Relaxed point defects in TiAsCo (F-43m)

Each is one defect in a periodic cell, named by the atoms that it adds and removes. Nearby atoms may have rearranged, and its site needn't be the most stable one. Unless it was free, the lattice is the bulk crystal's, which may come from another functional.

One interstitial H atom (As5Co5HTi5, net moment 1 μB), relaxed in r2SCAN with the lattice free:
16
Lattice="5.6315 -0.0644 0.0001 -2.784 -2.7836 -5.5277 5.5351 8.3853 2.7628" pbc="T T T"
Co -1.401 -1.414 -4.251
Ti 2.798 -0.05 -2.811
As -0.013 -0.026 -2.807
Ti 5.589 2.706 -2.8
As 2.774 2.751 -2.802
As 5.643 5.458 -2.796
Co 4.196 1.324 -1.425
Co 6.996 4.105 -1.407
H 1.376 1.357 -0.317
Ti 2.768 2.774 -0.07
Ti 5.563 5.564 -0.055
As 5.509 2.808 -0.025
As 8.381 5.522 -0.043
Co 4.142 4.177 1.349
Co 6.964 6.926 1.33
Ti 5.543 8.332 2.689
